Relaxed point defects in TaBO4 (I41/amd)

Each is one defect in a periodic cell, named by the atoms that it adds and removes. Nearby atoms may have rearranged, and its site needn't be the most stable one. Unless it was free, the lattice is the bulk crystal's, which may come from another functional.

One interstitial Cu atom (B16CuO64Ta16, charge +1), loosely relaxed in r2SCAN:
97
Lattice="6.223 -6.223 5.4816 6.223 6.223 5.4816 -6.223 -6.223 5.4816" pbc="T T T"
Cu 1.463 0.083 2.032
O 1.081 -1.733 2.482
O -1.136 -1.582 2.454
B -0.061 -1.613 3.439
Ta 3.166 1.594 3.446
O 3.141 -2.688 3.841
O 3.13 -0.454 3.814
O -0.001 -0.442 4.338
O -0.058 -2.681 4.403
Ta -0.007 -4.67 4.788
B 3.112 -1.557 4.789
O -4.236 -4.681 5.238
O 1.981 -4.673 5.202
O 4.202 -4.668 5.182
O -1.998 -4.618 5.173
O 1.997 1.543 5.182
O 4.221 1.556 5.209
O 1.988 -1.559 5.734
O 4.217 -1.543 5.75
B -3.064 -4.617 6.138
Ta 6.171 4.6 6.133
B 3.096 -4.668 6.158
Ta -0.007 -1.552 6.16
Ta 6.211 -1.533 6.156
B 3.092 1.548 6.164
O 6.141 -3.509 6.545
O -0.025 -5.778 6.574
O 6.037 -5.725 6.573
O -0.005 -3.553 6.578
O 6.218 0.438 6.576
O 6.189 2.648 6.552
O -2.941 -5.758 7.095
O 3.105 -5.781 7.116
O 3.093 -3.554 7.11
O -3.099 -3.543 7.124
O 3.095 0.44 7.12
O 3.087 2.664 7.114
Ta -3.031 -7.871 7.532
Ta 3.094 -7.779 7.535
B -0.003 -4.66 7.525
B 6.066 -4.524 7.529
Ta 3.102 -1.559 7.528
B 6.203 1.546 7.534
O -1.087 -7.799 7.937
O 1.118 -7.769 7.94
O 1.103 -1.551 7.94
O 5.098 -1.551 7.947
O 7.325 -1.561 7.942
O -1.12 -1.544 7.944
O 1.104 -4.674 8.483
O -1.105 -4.644 8.506
O 5.054 -4.592 8.515
O 7.273 -4.501 8.487
O 5.097 1.549 8.481
O 7.322 1.569 8.484
B 0.018 -7.783 8.899
Ta 3.076 -4.668 8.902
B 6.212 -1.552 8.9
B -0.005 -1.548 8.896
Ta 9.315 1.536 8.907
Ta 3.097 1.553 8.896
O 3.091 -8.894 9.31
O 3.105 -6.667 9.312
O 3.089 -2.673 9.307
O 9.334 -2.663 9.317
O 3.105 -0.444 9.324
O 9.321 -0.445 9.314
O -0.006 -6.663 9.849
O -0.012 -2.678 9.849
O 0.006 -8.887 9.851
O 6.213 -2.658 9.874
O 0.001 -0.452 9.879
O 6.215 -0.437 9.856
Ta -0.029 -10.876 10.25
B 3.101 -7.78 10.27
Ta 0.006 -4.686 10.271
Ta 6.2 -4.651 10.29
B 3.103 -1.569 10.269
B 9.319 -1.552 10.269
O 1.984 -4.674 10.691
O 4.21 -4.686 10.691
O 1.987 -7.783 11.228
O 4.215 -7.771 11.23
O 2 -1.589 11.244
O 4.233 -1.597 11.218
O 8.212 -1.552 11.225
O 10.429 -1.568 11.222
B 3.104 -4.698 11.64
Ta 6.232 -1.548 11.632
O 6.221 -5.78 12.045
O 6.225 -3.558 12.056
O 3.091 -5.797 12.601
O 3.119 -3.592 12.603
Ta 3.101 -7.773 13.006
B 6.219 -4.675 13.011
O 5.101 -4.68 13.965
O 7.325 -4.676 13.976

One interstitial Cu atom (B16CuO64Ta16, charge +3), loosely relaxed in r2SCAN:
97
Lattice="6.223 -6.223 5.4816 6.223 6.223 5.4816 -6.223 -6.223 5.4816" pbc="T T T"
O 1.143 -1.646 2.427
O -1.088 -1.756 2.488
B 0.165 -1.723 3.442
Ta 3.141 1.552 3.406
O 3.114 -2.682 3.83
O 3.115 -0.452 3.817
O -0.006 -0.452 4.249
O 0.11 -2.712 4.416
Ta 0.018 -4.704 4.793
B 3.117 -1.562 4.778
O -4.23 -4.719 5.201
O -1.99 -4.67 5.199
O 2.02 -4.715 5.213
O 4.259 -4.652 5.212
O 2.01 1.53 5.205
O 4.23 1.54 5.203
O 4.231 -1.572 5.739
O 1.99 -1.522 5.733
B 3.135 -4.655 6.146
Ta 6.239 -1.541 6.145
Ta 6.269 4.584 6.094
B -3.105 -4.68 6.158
Ta 0.004 -1.58 6.187
B 3.122 1.515 6.154
O 6.334 -3.53 6.521
O -0.008 -5.794 6.572
O 0.006 -3.569 6.58
O 6.221 0.432 6.572
O 6.22 2.65 6.56
O 6.223 -5.789 6.68
O -3.108 -5.79 7.118
O 3.197 -5.782 7.144
O -3.108 -3.56 7.107
O 3.07 -3.552 7.111
O 3.133 0.426 7.116
O 3.103 2.634 7.106
Ta 2.987 -7.891 7.492
Ta -3.083 -7.794 7.531
B -0.026 -4.676 7.518
B 6.392 -4.526 7.488
Ta 3.125 -1.543 7.502
B 6.234 1.532 7.54
O -1.117 -7.788 7.934
O 1.092 -7.764 7.934
O -1.099 -1.56 7.938
O 5.121 -1.584 7.926
O 7.348 -1.555 7.936
O 1.121 -1.55 7.939
Cu 4.994 -6.234 8.213
O -1.115 -4.678 8.483
O 1.094 -4.702 8.484
O 7.368 -4.597 8.507
O 5.135 -4.49 8.45
O 7.349 1.536 8.483
O 5.123 1.564 8.493
B -0.028 -7.788 8.9
Ta 2.988 -4.574 8.928
B 0.007 -1.556 8.89
B 6.233 -1.552 8.878
Ta 3.129 1.523 8.916
Ta 9.343 1.542 8.896
O 3.069 -8.915 9.307
O 3.184 -6.684 9.277
O 3.103 -2.653 9.311
O 9.358 -2.678 9.312
O 9.362 -0.451 9.31
O 3.134 -0.447 9.301
O 0.005 -8.896 9.837
O -0.009 -6.671 9.847
O 0.021 -2.693 9.836
O 6.22 -0.452 9.845
O 6.22 -2.669 9.859
O 0.001 -0.46 9.877
Ta 0.005 -10.887 10.231
B 3.129 -7.81 10.272
Ta -0.033 -4.706 10.277
Ta 6.272 -4.602 10.324
B 9.356 -1.56 10.259
B 3.121 -1.535 10.264
O 4.226 -4.675 10.643
O 1.983 -4.669 10.697
O 2.017 -7.753 11.209
O 4.256 -7.811 11.206
O 4.23 -1.56 11.216
O 8.206 -1.571 11.205
O 2.009 -1.549 11.212
O 10.448 -1.57 11.258
B 3.134 -4.682 11.642
Ta 6.191 -1.535 11.623
O 6.226 -5.784 12.022
O 6.245 -3.549 12.065
O 3.138 -5.791 12.591
O 3.137 -3.565 12.589
Ta 3.12 -7.785 13.007
B 6.232 -4.688 13.01
O 5.124 -4.683 13.961
O 7.346 -4.693 13.96

One interstitial Cu atom (B16CuO64Ta16, charge -1, atomic moments summing to 1.7 μB), loosely relaxed in r2SCAN:
97
Lattice="6.223 -6.223 5.4816 6.223 6.223 5.4816 -6.223 -6.223 5.4816" pbc="T T T"
O 1.192 -1.647 2.422
O -1.009 -1.747 2.458
B 0.167 -1.717 3.406
Ta 3.121 1.548 3.413
O 3.137 -2.683 3.824
O 3.136 -0.461 3.813
O 0.098 -2.74 4.389
O 0.194 -0.542 4.354
Ta 0.008 -4.706 4.785
B 3.136 -1.567 4.774
O -4.215 -4.679 5.186
O -1.992 -4.661 5.189
O 2.009 -4.677 5.183
O 4.234 -4.666 5.204
O 2.049 1.543 5.185
O 4.249 1.534 5.195
O 2.035 -1.568 5.747
O 4.251 -1.563 5.73
B -3.104 -4.67 6.148
Ta 6.235 -1.564 6.147
B 3.135 1.538 6.146
Ta 6.25 4.638 6.138
B 3.107 -4.662 6.157
Ta 0.031 -1.577 6.152
O 6.286 -3.55 6.531
O 6.243 2.637 6.545
O -0.007 -5.786 6.564
O 6.231 -5.786 6.591
O -0.004 -3.569 6.57
O 6.236 0.422 6.563
O -3.109 -5.784 7.105
O 3.071 -5.736 7.126
O -3.097 -3.557 7.109
O 3.087 -3.523 7.092
O 3.137 0.425 7.097
O 3.131 2.623 7.107
Ta -3.067 -7.781 7.506
Ta 3.074 -7.823 7.493
B -0.02 -4.673 7.515
B 6.284 -4.62 7.497
Ta 3.134 -1.543 7.516
B 6.24 1.537 7.519
O -1.11 -7.787 7.936
O 1.086 -7.792 7.91
O -1.097 -1.555 7.92
O 5.13 -1.572 7.929
O 7.352 -1.558 7.938
O 1.123 -1.547 7.932
O 5.138 -4.497 8.435
O -1.118 -4.686 8.473
O 1.085 -4.653 8.478
O 7.361 -4.652 8.474
O 5.135 1.535 8.48
O 7.356 1.535 8.468
B 0.007 -7.792 8.882
Cu 4.754 -6.313 8.885
Ta 3.035 -4.588 8.887
B 0.007 -1.557 8.886
B 6.243 -1.557 8.892
Ta 9.346 1.547 8.889
Ta 3.126 1.553 8.879
O 3.097 -8.908 9.299
O 2.939 -6.688 9.341
O 9.379 -2.666 9.301
O 3.099 -2.637 9.295
O 3.137 -0.434 9.301
O 9.361 -0.446 9.297
O 0.007 -8.901 9.836
O 0.021 -6.68 9.846
O -0.001 -2.674 9.84
O 6.237 -0.442 9.839
O 6.244 -2.637 9.863
O 0.003 -0.453 9.853
Ta 0.009 -10.902 10.252
B 3.065 -7.832 10.278
Ta -0.008 -4.682 10.258
Ta 6.273 -4.625 10.283
B 9.365 -1.554 10.26
B 3.124 -1.531 10.259
O 4.183 -4.621 10.65
O 1.974 -4.636 10.685
O 1.996 -7.836 11.245
O 4.232 -7.782 11.183
O 8.237 -1.557 11.202
O 2.019 -1.545 11.203
O 4.235 -1.548 11.209
O 10.463 -1.547 11.235
B 3.11 -4.658 11.621
Ta 6.24 -1.568 11.627
O 6.218 -5.792 12.024
O 6.228 -3.564 12.057
O 3.115 -5.785 12.573
O 3.127 -3.559 12.594
Ta 3.129 -7.785 13
B 6.225 -4.692 12.997
O 5.115 -4.688 13.958
O 7.338 -4.707 13.955

One interstitial Cu atom (B16CuO64Ta16, atomic moments summing to 0.8 μB), loosely relaxed in r2SCAN:
97
Lattice="6.223 -6.223 5.4816 6.223 6.223 5.4816 -6.223 -6.223 5.4816" pbc="T T T"
Cu 1.475 0.073 2.05
O 1.085 -1.737 2.496
O -1.141 -1.585 2.464
B -0.06 -1.615 3.439
Ta 3.155 1.588 3.442
O 3.14 -2.707 3.842
O 3.144 -0.487 3.809
O -0.005 -0.445 4.341
O -0.059 -2.682 4.406
Ta -0.004 -4.672 4.788
B 3.115 -1.571 4.781
O -4.234 -4.674 5.236
O 1.977 -4.672 5.204
O 4.194 -4.665 5.185
O -1.996 -4.619 5.17
O 1.985 1.538 5.185
O 4.217 1.544 5.213
O 1.988 -1.566 5.732
O 4.215 -1.554 5.75
B -3.063 -4.619 6.138
Ta 6.211 -1.524 6.147
Ta 6.176 4.614 6.138
B 3.091 -4.666 6.161
Ta -0.005 -1.55 6.163
B 3.089 1.544 6.157
O 6.127 -3.492 6.543
O -0.02 -5.775 6.573
O 6.035 -5.694 6.579
O -0.004 -3.552 6.579
O 6.214 0.432 6.577
O 6.192 2.634 6.552
O -2.938 -5.764 7.08
O 3.096 -5.776 7.121
O 3.088 -3.551 7.111
O -3.093 -3.539 7.113
O 3.091 0.436 7.118
O 3.081 2.66 7.112
Ta -3.029 -7.873 7.532
Ta 3.101 -7.777 7.522
B -0.001 -4.66 7.532
B 6.055 -4.512 7.529
Ta 3.105 -1.561 7.525
B 6.204 1.545 7.527
O -1.08 -7.803 7.936
O 1.124 -7.771 7.941
O 7.319 -1.552 7.936
O -1.115 -1.538 7.946
O 1.108 -1.547 7.941
O 5.095 -1.545 7.948
O 1.112 -4.67 8.482
O -1.09 -4.648 8.507
O 5.036 -4.583 8.515
O 7.238 -4.489 8.479
O 5.096 1.549 8.48
O 7.319 1.564 8.484
B 0.024 -7.784 8.901
Ta 3.07 -4.671 8.907
B 0 -1.545 8.902
B 6.21 -1.547 8.898
Ta 9.315 1.535 8.905
Ta 3.094 1.551 8.892
O 3.095 -8.897 9.31
O 3.109 -6.671 9.312
O 3.097 -2.671 9.307
O 9.313 -2.638 9.312
O 3.111 -0.445 9.326
O 9.313 -0.433 9.314
O 0.008 -8.891 9.847
O 0.007 -6.672 9.85
O 0.001 -2.673 9.845
O 6.21 -2.65 9.874
O 0.007 -0.441 9.874
O 6.215 -0.433 9.855
Ta -0.036 -10.878 10.258
B 3.104 -7.784 10.271
Ta -0.007 -4.676 10.27
Ta 6.2 -4.647 10.281
B 3.115 -1.571 10.277
B 9.311 -1.543 10.269
O 1.992 -4.684 10.689
O 4.212 -4.688 10.692
O 1.991 -7.79 11.229
O 4.219 -7.773 11.231
O 4.252 -1.598 11.217
O 8.201 -1.546 11.224
O 10.406 -1.547 11.226
O 2.032 -1.599 11.25
B 3.104 -4.703 11.639
Ta 6.235 -1.547 11.638
O 6.222 -5.782 12.045
O 6.227 -3.559 12.056
O 3.091 -5.801 12.599
O 3.124 -3.599 12.604
Ta 3.099 -7.778 13.017
B 6.22 -4.676 13.01
O 5.103 -4.684 13.965
O 7.325 -4.678 13.976

One interstitial Cu atom (B16CuO64Ta16, charge +2, atomic moments summing to 1 μB), loosely relaxed in r2SCAN:
97
Lattice="6.223 -6.223 5.4816 6.223 6.223 5.4816 -6.223 -6.223 5.4816" pbc="T T T"
O 1.145 -1.629 2.436
O -1.078 -1.803 2.47
B 0.135 -1.714 3.436
Ta 3.138 1.551 3.408
O 3.116 -2.681 3.829
O 3.12 -0.451 3.819
O 0 -0.468 4.292
O 0.11 -2.715 4.415
Ta 0.019 -4.699 4.793
B 3.121 -1.561 4.78
O -4.22 -4.713 5.196
O -1.986 -4.67 5.199
O 2.016 -4.705 5.202
O 4.249 -4.654 5.214
O 2.011 1.529 5.201
O 4.232 1.542 5.203
O 4.236 -1.572 5.738
O 2.002 -1.529 5.74
Ta 6.24 -1.545 6.145
Ta 6.262 4.595 6.11
B -3.102 -4.68 6.156
B 3.122 -4.66 6.15
Ta 0.011 -1.571 6.174
B 3.12 1.518 6.153
O 6.333 -3.528 6.522
O 6.244 2.641 6.546
O -0.001 -5.792 6.575
O 6.225 -5.775 6.643
O 0.007 -3.567 6.58
O 6.22 0.429 6.573
O -3.104 -5.791 7.117
O 3.151 -5.781 7.139
O -3.107 -3.561 7.108
O 3.068 -3.549 7.11
O 3.136 0.427 7.115
O 3.095 2.634 7.106
Ta 3.008 -7.882 7.497
Ta -3.085 -7.793 7.529
B -0.019 -4.672 7.521
B 6.359 -4.532 7.499
Ta 3.126 -1.547 7.506
B 6.238 1.536 7.534
O -1.114 -7.789 7.935
O 1.096 -7.779 7.93
O -1.099 -1.561 7.934
O 5.124 -1.587 7.931
O 7.35 -1.555 7.938
O 1.122 -1.547 7.938
Cu 4.955 -6.236 8.209
O -1.114 -4.677 8.483
O 1.096 -4.687 8.489
O 7.369 -4.614 8.5
O 5.145 -4.444 8.466
O 7.351 1.535 8.48
O 5.124 1.567 8.487
B -0.02 -7.793 8.898
Ta 3.009 -4.583 8.92
B 0.008 -1.557 8.889
B 6.237 -1.556 8.884
Ta 3.126 1.528 8.911
Ta 9.348 1.544 8.897
O 3.069 -8.916 9.308
O 3.149 -6.685 9.28
O 3.095 -2.653 9.312
O 9.357 -2.677 9.311
O 9.36 -0.452 9.309
O 3.137 -0.446 9.303
O 0.006 -8.898 9.839
O -0.001 -6.673 9.845
O 0.017 -2.689 9.839
O 6.22 -0.448 9.845
O 6.243 -2.661 9.872
O -0.001 -0.46 9.873
Ta 0.01 -10.895 10.244
B 3.121 -7.806 10.269
Ta -0.023 -4.701 10.273
Ta 6.264 -4.614 10.307
B 9.354 -1.56 10.26
B 3.12 -1.538 10.266
O 4.225 -4.674 10.645
O 1.989 -4.673 10.691
O 2.016 -7.76 11.217
O 4.249 -7.811 11.204
O 4.232 -1.561 11.216
O 8.212 -1.569 11.209
O 2.01 -1.547 11.217
O 10.448 -1.569 11.254
B 3.131 -4.682 11.64
Ta 6.202 -1.542 11.626
O 6.223 -5.782 12.025
O 6.241 -3.553 12.06
O 3.136 -5.79 12.591
O 3.135 -3.565 12.589
Ta 3.124 -7.786 13.005
B 6.231 -4.686 13.01
O 5.125 -4.682 13.965
O 7.344 -4.695 13.962
